Relaxed structures from a DFT study of interstitial Li at the extrinsic stacking fault on (111) in GaAs (F-43m)

They can include metastable forms, forms that only their symmetry keeps from distorting, and reference structures, such as a clean host or a free molecule. Many lattices were held, and may come from another functional. Learned potentials proposed many of the starting structures, and made any amorphous part.

A periodic cell with the fault and a point defect at one site (84 As, 84 Ga and 1 Li atoms, charge +1), relaxed in r2SCAN:
169
Lattice="12.0318 -6.9465 0 0 13.8931 0 0 0 22.9622" pbc="T T T"
As 10.028 -3.484 2.438
As 4.012 -0.01 2.436
As 8.024 -0.009 2.438
As 2.007 3.463 2.436
As 6.018 3.464 2.434
As 10.028 3.462 2.437
As 0.002 6.937 2.434
As 4.013 6.937 2.436
As 8.024 6.937 2.436
As 2.008 10.41 2.437
As 6.017 10.411 2.436
As 0.002 13.884 2.435
Ga 10.03 -1.168 3.25
Ga 4.014 2.306 3.249
Ga 2.007 5.779 3.248
Ga 6.019 5.779 3.249
Ga 10.03 5.778 3.249
Ga 6.019 -1.167 3.251
Ga 0.002 2.305 3.253
Ga 8.022 2.306 3.252
Ga 0.004 9.252 3.25
Ga 4.014 9.252 3.252
Ga 8.021 9.253 3.25
Ga 2.006 12.726 3.25
As 12.03 -4.639 5.71
As 6.016 -1.165 5.707
As 10.026 -1.166 5.706
As 4.009 2.307 5.705
As 8.02 2.308 5.709
As 2.003 5.78 5.705
As 6.016 5.78 5.706
As 10.027 5.78 5.705
As 0.002 9.253 5.707
As 4.01 9.254 5.709
As 8.018 9.254 5.707
As 2.004 12.728 5.706
Ga 8.021 -2.323 6.526
Ga 10.027 1.15 6.522
Ga 2.006 1.151 6.527
Ga 6.014 1.151 6.526
Ga -0.001 4.624 6.527
Ga 4.009 4.623 6.52
Ga 8.021 4.625 6.526
Ga 2.006 8.095 6.527
Ga 6.015 8.095 6.527
Ga 10.023 8.095 6.523
Ga 0 11.569 6.525
Ga 4.01 11.572 6.523
As 8.019 -2.322 9
As 12.03 -2.319 9.002
As 10.031 1.149 8.994
As 2.005 1.152 9.002
As 6.012 1.151 9.001
As 4.009 4.625 8.995
As 8.019 4.627 9.001
As 2.002 8.096 9.002
As 6.016 8.096 9.002
As 10.019 8.095 8.995
As -0.001 11.572 8.998
As 4.009 11.577 8.995
Ga 12.025 -4.639 9.795
Ga 6.015 -1.165 9.816
Ga 10.022 -1.164 9.816
Ga 4.009 2.315 9.813
Ga 8.024 2.307 9.794
Ga 12.03 2.312 9.816
Ga 2.008 5.779 9.814
Ga 6.009 5.779 9.814
Ga 10.026 5.782 9.815
Ga 4.009 9.26 9.796
Ga 8.019 9.257 9.817
Ga 2.002 12.73 9.815
As 11.981 -4.664 12.254
As 2.005 -1.155 12.272
As 6.015 -1.157 12.272
As 10.031 -1.166 12.273
As 4.009 2.317 12.283
As 8.069 2.281 12.252
As 2.009 5.78 12.284
As 6.01 5.779 12.284
As 10.02 5.78 12.272
As 0.005 9.254 12.272
As 4.01 9.31 12.254
As 8.013 9.254 12.273
Ga 6.026 -3.466 13.106
Ga 10.006 -3.473 13.105
Ga 4.01 -0.007 13.107
Ga 8.024 -0.023 13.104
Ga 12.029 -0.003 13.108
Ga 1.923 3.422 13.06
Ga 6.095 3.421 13.058
Ga 10.043 3.472 13.104
Ga 8.022 6.942 13.108
Ga 12.025 6.923 13.104
Ga 4.009 7.03 13.062
Ga 1.992 10.428 13.103
Li 4.01 4.612 14.349
As 6.022 -3.476 15.572
As 10.021 -3.472 15.573
As 4.01 -0.015 15.573
As 8.018 -0.011 15.572
As 12.021 0.002 15.574
As 1.985 3.458 15.577
As 6.035 3.458 15.575
As 10.031 3.474 15.572
As 8.031 6.949 15.574
As 4.01 6.961 15.577
As 1.999 10.418 15.571
As 0.001 13.881 15.571
Ga 11.993 -4.657 16.412
Ga 6.016 -1.164 16.407
Ga 10.024 -1.161 16.407
Ga 4.011 2.282 16.419
Ga 8.058 2.291 16.412
Ga 1.979 5.799 16.418
Ga 6.042 5.799 16.417
Ga 10.028 5.785 16.407
Ga 0 9.261 16.406
Ga 4.01 9.299 16.412
Ga 8.022 9.26 16.408
Ga 2.005 12.73 16.406
As 8.024 -4.634 18.857
As 6.017 -1.165 18.855
As 10.026 -1.161 18.856
As 0.003 2.312 18.858
As 4.013 2.312 18.861
As 8.02 2.312 18.857
As 12.03 2.313 18.855
As 2.005 5.785 18.86
As 6.017 5.785 18.86
As 10.029 5.785 18.855
As 4.011 9.255 18.857
As 2.006 12.729 18.855
Ga 8.023 -2.32 19.678
Ga 12.028 -2.319 19.676
Ga 2.008 1.149 19.675
Ga 6.019 1.147 19.676
Ga 10.028 1.153 19.676
Ga 4.011 4.628 19.676
Ga 8.027 4.629 19.676
Ga 2.002 8.104 19.675
Ga 6.021 8.103 19.676
Ga 10.027 8.099 19.677
Ga 0.001 11.574 19.677
Ga 4.011 11.574 19.676
As 8.025 -2.32 22.129
As 2.009 1.152 22.126
As 6.018 1.153 22.127
As 10.027 1.153 22.127
As 0.002 4.626 22.128
As 4.011 4.626 22.127
As 8.024 4.626 22.126
As 2.008 8.1 22.126
As 6.018 8.1 22.128
As 10.029 8.099 22.128
As 0.002 11.572 22.128
As 4.012 11.571 22.127
Ga 10.029 -3.479 22.947
Ga 4.014 -0.007 22.945
Ga 8.024 -0.006 22.946
Ga 2.006 3.467 22.945
Ga 6.018 3.469 22.942
Ga 10.029 3.468 22.946
Ga 0.002 6.943 22.941
Ga 4.013 6.942 22.945
Ga 8.024 6.941 22.945
Ga 2.007 10.415 22.946
Ga 6.019 10.416 22.943
Ga 0.003 13.889 22.943

A periodic cell with the fault and a point defect at one site (84 As, 84 Ga and 1 Li atoms, charge +1), relaxed in r2SCAN:
169
Lattice="12.0318 -6.9465 0 0 13.8931 0 0 0 22.9622" pbc="T T T"
As 6.017 -3.473 2.436
As 10.013 -3.462 2.433
As -0.001 0 2.391
As 4.026 0.007 2.433
As 8.02 0.001 2.438
As 2.017 3.484 2.433
As 6.013 3.474 2.435
As 10.022 3.457 2.433
As -0.001 6.949 2.436
As 4.009 6.948 2.438
As 8.004 6.954 2.433
As 2.007 10.404 2.433
Ga 2.046 -1.18 3.225
Ga -0.001 2.362 3.225
Ga 9.984 5.766 3.224
Ga 8.018 -4.628 3.259
Ga 6.023 -1.163 3.257
Ga 10.026 -1.148 3.257
Ga 4.013 2.318 3.259
Ga 8.011 2.313 3.257
Ga 2.004 5.799 3.257
Ga 6.007 5.785 3.257
Ga -0.001 9.26 3.259
Ga 4.019 9.259 3.257
Li 12.028 6.942 4.881
As 8.007 -4.623 5.715
As 2.04 -1.177 5.73
As 6.023 -1.154 5.714
As 10.017 -1.153 5.714
As 4.024 2.324 5.715
As 8.021 2.306 5.714
As 0 2.356 5.729
As 2.013 5.794 5.714
As 6.007 5.794 5.714
As 9.989 5.769 5.73
As -0.001 9.248 5.715
As 4.01 9.253 5.714
Ga 9.989 -5.766 6.578
Ga 4.063 -2.346 6.57
Ga 8.021 -2.312 6.556
Ga 2.043 1.181 6.577
Ga 6.018 1.156 6.555
Ga 10.024 1.157 6.556
Ga 4.009 4.634 6.556
Ga 7.967 4.6 6.57
Ga -0.001 4.693 6.57
Ga 2.007 8.104 6.556
Ga 6.013 8.103 6.556
Ga -0.001 11.536 6.577
As 10.024 -5.786 9.031
As 4.014 -2.317 9.026
As 8.022 -2.314 9.019
As 2.009 1.16 9.03
As 6.016 1.158 9.018
As 10.026 1.159 9.019
As 0.001 4.635 9.026
As 4.01 4.632 9.018
As 8.018 4.63 9.026
As 2.006 8.105 9.019
As 6.015 8.104 9.018
As 0 11.575 9.03
Ga 8.014 -4.627 9.845
Ga 2.008 -1.158 9.843
Ga 6.02 -1.155 9.844
Ga 10.023 -1.155 9.844
Ga 0.001 2.318 9.843
Ga 4.018 2.32 9.846
Ga 8.021 2.312 9.844
Ga 2.009 5.792 9.843
Ga 6.012 5.791 9.844
Ga 10.025 5.789 9.843
Ga -0.001 9.255 9.846
Ga 4.011 9.258 9.844
As 8.02 -4.63 12.292
As 2.006 -1.158 12.29
As 6.016 -1.159 12.291
As 10.028 -1.157 12.291
As 0 2.315 12.291
As 4.012 2.316 12.292
As 8.021 2.315 12.291
As 2.005 5.79 12.291
As 6.015 5.787 12.291
As 10.026 5.788 12.291
As 0 9.26 12.293
As 4.012 9.262 12.291
Ga 6.016 -3.473 13.117
Ga 10.025 -3.472 13.112
Ga 0 -0.001 13.114
Ga 4.012 0 13.113
Ga 8.021 0 13.113
Ga 2.006 3.474 13.113
Ga 6.017 3.473 13.117
Ga 10.026 3.472 13.113
Ga 0.001 6.946 13.117
Ga 4.01 6.947 13.113
Ga 8.019 6.947 13.112
Ga 2.006 10.418 13.113
As 6.015 -3.473 15.582
As 10.026 -3.473 15.579
As 0 0 15.581
As 4.011 0 15.58
As 8.021 0 15.58
As 2.005 3.473 15.58
As 6.016 3.474 15.582
As 10.026 3.473 15.58
As 0 6.946 15.583
As 4.01 6.947 15.58
As 8.021 6.946 15.58
As 2.005 10.42 15.58
Ga 8.021 -4.631 16.397
Ga 2.006 -1.158 16.397
Ga 6.016 -1.157 16.397
Ga 10.026 -1.158 16.398
Ga 0 2.316 16.397
Ga 4.011 2.316 16.397
Ga 8.021 2.315 16.398
Ga 2.006 5.789 16.398
Ga 6.016 5.789 16.397
Ga 10.026 5.789 16.397
Ga 0 9.262 16.397
Ga 4.011 9.262 16.398
As 8.019 -4.63 18.852
As 2.005 -1.158 18.852
As 6.015 -1.157 18.852
As 10.025 -1.158 18.852
As -0.001 2.316 18.852
As 4.012 2.317 18.852
As 8.021 2.315 18.853
As 2.005 5.789 18.853
As 6.015 5.789 18.852
As 10.025 5.789 18.852
As -0.001 9.261 18.852
As 4.01 9.262 18.853
Ga 10.024 -5.787 19.66
Ga 4.011 -2.316 19.664
Ga 8.021 -2.314 19.665
Ga 2.007 1.16 19.659
Ga 6.016 1.157 19.665
Ga 10.025 1.158 19.666
Ga 0 4.632 19.664
Ga 4.01 4.633 19.666
Ga 8.019 4.631 19.664
Ga 2.005 8.104 19.666
Ga 6.015 8.104 19.666
Ga 0 11.576 19.66
As 10.015 -5.782 22.121
As 4.012 -2.316 22.123
As 8.019 -2.313 22.123
As 2.015 1.164 22.12
As 6.017 1.159 22.123
As 10.025 1.156 22.123
As -0.001 4.634 22.123
As 4.011 4.634 22.123
As 8.017 4.63 22.123
As 2.004 8.103 22.124
As 6.013 8.107 22.124
As -0.001 11.566 22.121
Ga 6.017 -3.473 22.938
Ga 10.025 -3.465 22.934
Ga -0.001 0.001 22.869
Ga 4.016 -0.003 22.935
Ga 8.02 0.001 22.941
Ga 2.005 3.482 22.934
Ga 6.013 3.473 22.938
Ga 10.019 3.47 22.935
Ga -0.001 6.949 22.938
Ga 4.01 6.948 22.941
Ga 8.014 6.944 22.934
Ga 2.011 10.417 22.935

A periodic cell with the fault and a point defect at one site (84 As, 84 Ga and 1 Li atoms, charge +1), relaxed in r2SCAN:
169
Lattice="12.0318 -6.9465 0 0 13.8931 0 0 0 22.9622" pbc="T T T"
As 12.03 -6.944 2.441
As 6.015 -3.473 2.439
As 10.027 -3.475 2.444
As 4.011 0.003 2.444
As 8.014 0.004 2.436
As 2.005 3.474 2.437
As 6.014 3.472 2.441
As 10.026 3.474 2.442
As 0.001 6.947 2.441
As 4.008 6.947 2.444
As 8.027 6.951 2.436
As 2.005 10.413 2.436
Ga 10.021 -1.154 3.234
Ga 6.021 5.792 3.233
Ga 2.005 12.731 3.233
Ga 8.02 -4.628 3.255
Ga 6.015 -1.159 3.255
Ga 0.005 2.319 3.254
Ga 4.006 2.32 3.254
Ga 8.021 2.318 3.255
Ga 12.03 2.316 3.255
Ga 2.004 5.784 3.254
Ga 10.027 5.789 3.255
Ga 4.012 9.264 3.255
As 8.027 -4.626 5.714
As 6.009 -1.153 5.714
As 9.978 -1.129 5.695
As 0.006 2.32 5.727
As 4.004 2.32 5.727
As 8.014 2.32 5.714
As 2.005 5.783 5.727
As 6.064 5.817 5.695
As 10.034 5.794 5.714
As -0.001 9.254 5.714
As 4.01 9.255 5.714
As 2.005 12.68 5.695
Ga 8.003 -2.318 6.546
Ga 11.952 -2.268 6.504
Ga 2.005 1.066 6.504
Ga 10.019 1.176 6.546
Ga 8.041 4.629 6.546
Ga 12.02 4.617 6.546
Ga 4.091 4.679 6.504
Ga 6.021 8.123 6.546
Ga 4.023 11.565 6.546
Ga 10.025 -5.788 6.55
Ga 6.017 1.158 6.551
Ga 2.005 8.107 6.551
Li 2.007 3.476 7.783
As 4.017 -2.318 9.013
As 8.015 -2.32 9.013
As 12.012 -2.305 9.019
As 2.005 1.137 9.019
As 6.025 1.152 9.016
As 10.027 1.165 9.013
As 4.028 4.642 9.02
As 8.026 4.626 9.013
As 12.025 4.629 9.013
As 2.004 8.116 9.017
As 6.014 8.112 9.013
As 10.016 8.098 9.016
Ga 8.019 -4.631 9.848
Ga 6.016 -1.16 9.848
Ga 8.022 2.316 9.848
Ga 12.029 2.317 9.849
Ga 10.025 5.787 9.848
Ga 4.011 9.263 9.848
Ga 12.004 -4.647 9.859
Ga 9.988 -1.137 9.853
Ga 4.035 2.301 9.86
Ga 2.003 5.818 9.859
Ga 6.052 5.81 9.853
Ga 2.005 12.692 9.853
As 2.004 -1.155 12.296
As 6.017 -1.16 12.295
As 10.028 -1.158 12.296
As 0 2.316 12.3
As 4.01 2.316 12.3
As 8.022 2.316 12.295
As 12.031 2.317 12.295
As 2.005 5.789 12.3
As 6.014 5.788 12.296
As 10.025 5.788 12.295
As 4.011 9.266 12.295
As 8.018 9.262 12.294
Ga 6.016 -3.473 13.125
Ga 10.02 -3.475 13.12
Ga 4.014 -0.004 13.12
Ga 8.019 0.001 13.12
Ga 2.004 3.474 13.121
Ga 6.019 3.472 13.122
Ga 10.025 3.473 13.123
Ga 8.022 6.947 13.12
Ga 12.028 6.944 13.122
Ga -0.001 6.951 13.122
Ga 4.012 6.953 13.12
Ga 2.004 10.419 13.12
As 6.015 -3.473 15.588
As 10.026 -3.472 15.585
As -0.001 0 15.586
As 4.01 0 15.585
As 8.021 0 15.586
As 2.005 3.474 15.585
As 6.015 3.474 15.586
As 10.026 3.474 15.587
As -0.001 6.947 15.586
As 4.011 6.947 15.585
As 8.021 6.947 15.586
As 2.005 10.42 15.585
Ga 8.021 -4.63 16.406
Ga 2.005 -1.157 16.405
Ga 6.016 -1.157 16.406
Ga 10.026 -1.157 16.405
Ga 0 2.316 16.404
Ga 4.011 2.316 16.404
Ga 8.021 2.316 16.405
Ga 2.005 5.791 16.404
Ga 6.016 5.789 16.406
Ga 10.026 5.789 16.406
Ga 0 9.263 16.405
Ga 4.01 9.263 16.406
As 8.02 -4.631 18.859
As 2.004 -1.158 18.858
As 6.016 -1.158 18.859
As 10.026 -1.157 18.859
As 0 2.315 18.857
As 4.01 2.316 18.857
As 8.02 2.316 18.858
As 2.004 5.789 18.857
As 6.015 5.789 18.859
As 10.026 5.789 18.859
As -0.001 9.262 18.858
As 4.01 9.263 18.859
Ga 10.026 -5.788 19.671
Ga 4.01 -2.314 19.674
Ga 8.022 -2.316 19.674
Ga 2.005 1.158 19.671
Ga 6.015 1.158 19.671
Ga 10.025 1.158 19.673
Ga 0 4.63 19.671
Ga 4.01 4.632 19.672
Ga 8.021 4.632 19.673
Ga 2.005 8.105 19.671
Ga 6.014 8.104 19.674
Ga 0 11.577 19.673
As 10.027 -5.788 22.127
As 4.01 -2.314 22.131
As 8.022 -2.316 22.131
As 12.03 -2.316 22.129
As 2.005 1.158 22.128
As 6.014 1.159 22.127
As 10.025 1.158 22.131
As 4.01 4.632 22.129
As 8.021 4.631 22.131
As 2.004 8.103 22.127
As 6.014 8.103 22.131
As -0.001 11.577 22.13
Ga 6.015 -3.473 22.941
Ga 10.028 -3.475 22.945
Ga 0 0.001 22.941
Ga 4.01 0.003 22.944
Ga 8.018 0.001 22.94
Ga 2.005 3.474 22.938
Ga 6.014 3.473 22.941
Ga 10.026 3.474 22.945
Ga 0 6.946 22.941
Ga 4.008 6.946 22.945
Ga 8.022 6.949 22.94
Ga 2.005 10.418 22.94

A periodic cell with the fault and a point defect at one site (84 As, 84 Ga and 1 Li atoms, charge +1), relaxed in r2SCAN:
169
Lattice="12.0318 -6.9465 0 0 13.8931 0 0 0 22.9622" pbc="T T T"
As 6.018 -3.474 2.438
As 10.03 -3.474 2.44
As 0.004 0.001 2.431
As 4.011 0.001 2.434
As 8.024 0 2.441
As 2.008 3.471 2.434
As 6.017 3.473 2.438
As 10.029 3.473 2.44
As 0.002 6.947 2.438
As 4.013 6.947 2.44
As 8.023 6.946 2.44
As 2.008 10.421 2.441
Ga 8.024 -4.63 3.254
Ga 2.007 -1.156 3.253
Ga 6.017 -1.158 3.252
Ga 10.03 -1.158 3.255
Ga 0.004 2.314 3.253
Ga 4.013 2.315 3.253
Ga 8.023 2.316 3.254
Ga 2.007 5.787 3.252
Ga 6.018 5.788 3.254
Ga 10.031 5.79 3.252
Ga 0.003 9.262 3.254
Ga 4.013 9.263 3.254
As 8.023 -4.631 5.708
As 2.006 -1.156 5.708
As 6.015 -1.157 5.708
As 10.028 -1.158 5.708
As 0.002 2.315 5.708
As 4.011 2.315 5.708
As 8.02 2.316 5.708
As 2.006 5.787 5.707
As 6.016 5.788 5.708
As 10.029 5.79 5.707
As 0.001 9.263 5.708
As 4.011 9.263 5.708
Ga 10.028 -5.787 6.528
Ga 4.01 -2.314 6.528
Ga 8.021 -2.315 6.526
Ga 2.006 1.158 6.53
Ga 6.016 1.158 6.528
Ga 10.027 1.159 6.523
Ga 0.001 4.63 6.528
Ga 4.011 4.63 6.528
Ga 8.023 4.632 6.525
Ga 2.006 8.103 6.525
Ga 6.017 8.104 6.523
Ga 0.002 11.579 6.528
As 10.027 -5.788 9
As 4.01 -2.315 9.001
As 8.02 -2.316 8.997
As 2.004 1.157 9.002
As 6.015 1.159 9
As 10.026 1.158 8.993
As -0.001 4.631 9.001
As 4.01 4.63 9
As 8.02 4.631 8.997
As 2.004 8.105 8.997
As 6.016 8.104 8.992
As 0 11.579 9
Ga 2.005 -1.158 9.817
Ga 6.016 -1.157 9.81
Ga 10.024 -1.155 9.809
Ga 0 2.316 9.817
Ga 4.009 2.315 9.816
Ga 8.023 2.315 9.809
Ga 12.028 2.315 9.809
Ga 2.005 5.79 9.81
Ga 6.015 5.791 9.809
Ga 10.024 5.789 9.81
Ga 4.011 9.26 9.809
Ga 8.018 9.261 9.809
As 2.004 -1.156 12.279
As 6.021 -1.161 12.268
As 10.025 -1.152 12.265
As 0 2.315 12.28
As 4.007 2.315 12.279
As 8.025 2.314 12.265
As 12.025 2.313 12.265
As 2.004 5.797 12.268
As 6.015 5.794 12.266
As 10.019 5.786 12.268
As 4.014 9.259 12.265
As 8.014 9.26 12.265
Ga 6.014 -3.473 13.09
Ga 10.017 -3.469 13.065
Ga 4.02 -0.007 13.086
Ga 8.019 0.002 13.091
Ga 12.029 0.001 13.09
Ga 2.003 3.488 13.086
Ga 6.019 3.476 13.065
Ga 10.025 3.473 13.091
Ga 4.01 6.947 13.091
Ga 8.018 6.947 13.091
Ga 12.018 6.94 13.085
Ga 2.003 10.411 13.066
As 9.954 -3.431 15.54
As 6.085 3.514 15.539
As 2.004 10.338 15.54
As 4.06 -0.03 15.578
As 8.019 0.01 15.566
As 12.022 -0.004 15.565
As 2.004 3.533 15.578
As 10.033 3.469 15.566
As 4.018 6.942 15.566
As 11.979 6.918 15.577
As 8.02 6.957 15.566
As 6.007 10.415 15.565
Li 2.004 1.158 15.934
Ga 11.895 -4.552 16.413
Ga 6.066 -1.187 16.432
Ga 10.018 -1.134 16.408
Ga 8.043 2.312 16.409
Ga 12.015 2.298 16.409
Ga 4.145 2.394 16.413
Ga 2.004 5.849 16.433
Ga 6.023 5.811 16.408
Ga 9.974 5.76 16.433
Ga 4.025 9.245 16.408
Ga 7.997 9.259 16.409
Ga 2.004 12.579 16.412
As 8.016 -4.629 18.857
As 12.018 -4.623 18.857
As 6.019 -1.16 18.872
As 10.022 -1.155 18.856
As 4.024 2.323 18.858
As 8.024 2.318 18.857
As 2.005 5.793 18.872
As 6.019 5.791 18.857
As 10.023 5.787 18.872
As -0.001 9.257 18.857
As 4.01 9.258 18.856
As 2.005 12.72 18.857
Ga 8.026 -2.318 19.686
Ga 12.026 -2.305 19.683
Ga 2.006 1.158 19.657
Ga 6.027 1.157 19.683
Ga 10.026 1.158 19.683
Ga 4.016 4.641 19.683
Ga 8.017 4.629 19.686
Ga 12.027 4.621 19.683
Ga 2.006 8.11 19.686
Ga 6.015 8.104 19.682
Ga 10.015 8.105 19.683
Ga 4.015 11.568 19.684
As 10.025 -5.788 22.131
As 4.011 -2.317 22.132
As 8.024 -2.316 22.134
As 2.007 1.158 22.111
As 6.019 1.157 22.132
As 10.027 1.158 22.132
As 0 4.632 22.131
As 4.012 4.633 22.132
As 8.021 4.631 22.134
As 2.007 8.106 22.134
As 6.017 8.104 22.131
As 0.001 11.575 22.131
Ga 6.018 -3.474 22.948
Ga 0.001 0 22.939
Ga 4.012 0 22.943
Ga 2.007 3.473 22.942
Ga 6.017 3.473 22.949
Ga 0.001 6.948 22.948
Ga 10.028 -3.473 22.951
Ga 8.025 -0.001 22.952
Ga 10.026 3.473 22.951
Ga 4.012 6.948 22.951
Ga 8.021 6.947 22.951
Ga 2.007 10.42 22.952

A periodic cell with the fault and a point defect at one site (84 As, 84 Ga and 1 Li atoms, charge +1), relaxed in r2SCAN:
169
Lattice="12.0318 -6.9465 0 0 13.8931 0 0 0 22.9622" pbc="T T T"
As 6.023 -3.478 2.429
As 10.033 -3.477 2.43
As 0.008 -0.004 2.429
As 4.02 -0.005 2.43
As 8.03 -0.004 2.43
As 2.014 3.469 2.43
As 6.025 3.47 2.429
As 10.035 3.469 2.43
As 0.007 6.942 2.429
As 4.019 6.941 2.43
As 8.03 6.942 2.43
As 2.013 10.413 2.43
Ga 8.028 -4.635 3.242
Ga 6.026 -1.163 3.242
Ga 10.035 -1.162 3.244
Ga 0.007 2.312 3.238
Ga 4.021 2.312 3.238
Ga 8.03 2.311 3.242
Ga 2.013 5.786 3.241
Ga 6.025 5.785 3.243
Ga 10.034 5.784 3.242
Ga 0.008 9.257 3.244
Ga 4.02 9.257 3.243
Ga 2.014 12.729 3.236
As 8.025 -4.633 5.7
As 12.028 -4.629 5.699
As 6.025 -1.163 5.7
As 10.032 -1.16 5.702
As 4.027 2.318 5.698
As 8.029 2.313 5.7
As 2.011 5.788 5.699
As 6.023 5.787 5.701
As 10.03 5.785 5.7
As 0.005 9.257 5.701
As 4.016 9.256 5.701
As 2.012 12.72 5.697
Ga 4.023 -2.322 6.517
Ga 8.029 -2.32 6.522
Ga 2.012 1.154 6.453
Ga 6.028 1.151 6.517
Ga 10.031 1.155 6.523
Ga 0.007 4.634 6.519
Ga 4.016 4.636 6.517
Ga 8.026 4.627 6.521
Ga 2.011 8.102 6.522
Ga 6.022 8.101 6.522
Ga 10.025 8.098 6.518
Ga 0 11.571 6.518
As 8.025 -2.319 8.995
As 6.036 1.148 8.991
As 2.009 1.154 8.953
As 10.032 1.155 8.996
As 0.003 4.644 8.992
As 4.017 4.642 8.991
As 8.027 4.629 8.994
As 12.024 4.617 8.991
As 2.01 8.099 8.995
As 6.021 8.1 8.995
As 10.016 8.095 8.992
As 4.028 11.565 8.992
Ga 8.018 -4.63 9.818
Ga 11.996 -4.611 9.789
Ga 6.024 -1.163 9.82
Ga 10.023 -1.157 9.818
Ga 4.055 2.334 9.787
Ga 8.033 2.317 9.817
Ga 2.01 5.788 9.821
Ga 6.027 5.788 9.817
Ga 10.028 5.784 9.819
Ga 0.006 9.25 9.818
Ga 4.015 9.25 9.817
Ga 2.01 12.685 9.788
Li 2.013 1.159 11.447
As 12 -4.613 12.29
As 6.035 -1.168 12.273
As 10.032 -1.151 12.273
As 4.051 2.333 12.289
As 8.033 2.307 12.271
As 12.028 2.307 12.273
As 2.01 5.802 12.274
As 6.02 5.794 12.271
As 10.017 5.778 12.272
As 4.024 9.256 12.271
As 8.018 9.255 12.272
As 2.01 12.692 12.288
Ga 9.977 -3.445 13.129
Ga 4.053 -0.026 13.136
Ga 8.028 -0.001 13.114
Ga 2.009 3.514 13.137
Ga 6.074 3.501 13.128
Ga 10.031 3.467 13.112
Ga 0.002 6.944 13.117
Ga 4.018 6.946 13.112
Ga 8.023 6.945 13.112
Ga 11.998 6.921 13.135
Ga 2.01 10.355 13.128
Ga 6.02 10.415 13.115
As 10.028 -3.476 15.585
As 4.018 -0.005 15.589
As 8.026 -0.004 15.578
As 2.008 3.473 15.589
As 6.023 3.472 15.584
As 10.031 3.469 15.576
As 0.004 6.943 15.579
As 4.015 6.944 15.576
As 8.025 6.943 15.576
As 2.009 10.413 15.584
As 6.02 10.416 15.578
As 0.001 13.887 15.588
Ga 6.027 -1.165 16.405
Ga 10.032 -1.158 16.404
Ga 0.002 2.312 16.403
Ga 4.017 2.315 16.401
Ga 8.03 2.31 16.402
Ga 2.01 5.792 16.405
Ga 6.02 5.79 16.402
Ga 10.024 5.781 16.404
Ga 0 9.257 16.402
Ga 4.018 9.257 16.402
Ga 8.021 9.256 16.403
Ga 2.01 12.729 16.401
As 8.024 -4.634 18.852
As 6.02 -1.161 18.854
As 10.03 -1.16 18.853
As 0.003 2.313 18.853
As 4.015 2.314 18.851
As 8.025 2.313 18.852
As 2.009 5.786 18.854
As 6.019 5.787 18.852
As 10.03 5.785 18.853
As 0.004 9.259 18.852
As 4.014 9.259 18.852
As 2.009 12.732 18.851
Ga 4.015 -2.319 19.668
Ga 8.026 -2.318 19.67
Ga 2.01 1.155 19.667
Ga 6.021 1.155 19.668
Ga 10.03 1.156 19.669
Ga 0.004 4.629 19.669
Ga 4.015 4.63 19.669
Ga 8.024 4.629 19.669
Ga 2.01 8.102 19.669
Ga 6.02 8.102 19.669
Ga 10.028 8.101 19.668
Ga 0.004 11.574 19.668
As 10.032 -5.792 22.121
As 4.016 -2.319 22.121
As 8.028 -2.319 22.122
As 2.012 1.153 22.121
As 6.022 1.155 22.121
As 10.032 1.155 22.121
As 0.007 4.628 22.122
As 4.016 4.627 22.122
As 8.028 4.627 22.122
As 2.012 8.099 22.122
As 6.022 8.101 22.122
As 0.007 11.574 22.122
Ga 6.022 -3.476 22.935
Ga 10.034 -3.477 22.936
Ga 0.006 -0.003 22.935
Ga 4.018 -0.004 22.936
Ga 8.028 -0.004 22.937
Ga 2.012 3.469 22.936
Ga 6.022 3.47 22.935
Ga 10.034 3.47 22.937
Ga 0.005 6.944 22.935
Ga 4.019 6.943 22.937
Ga 8.028 6.942 22.937
Ga 2.012 10.415 22.936
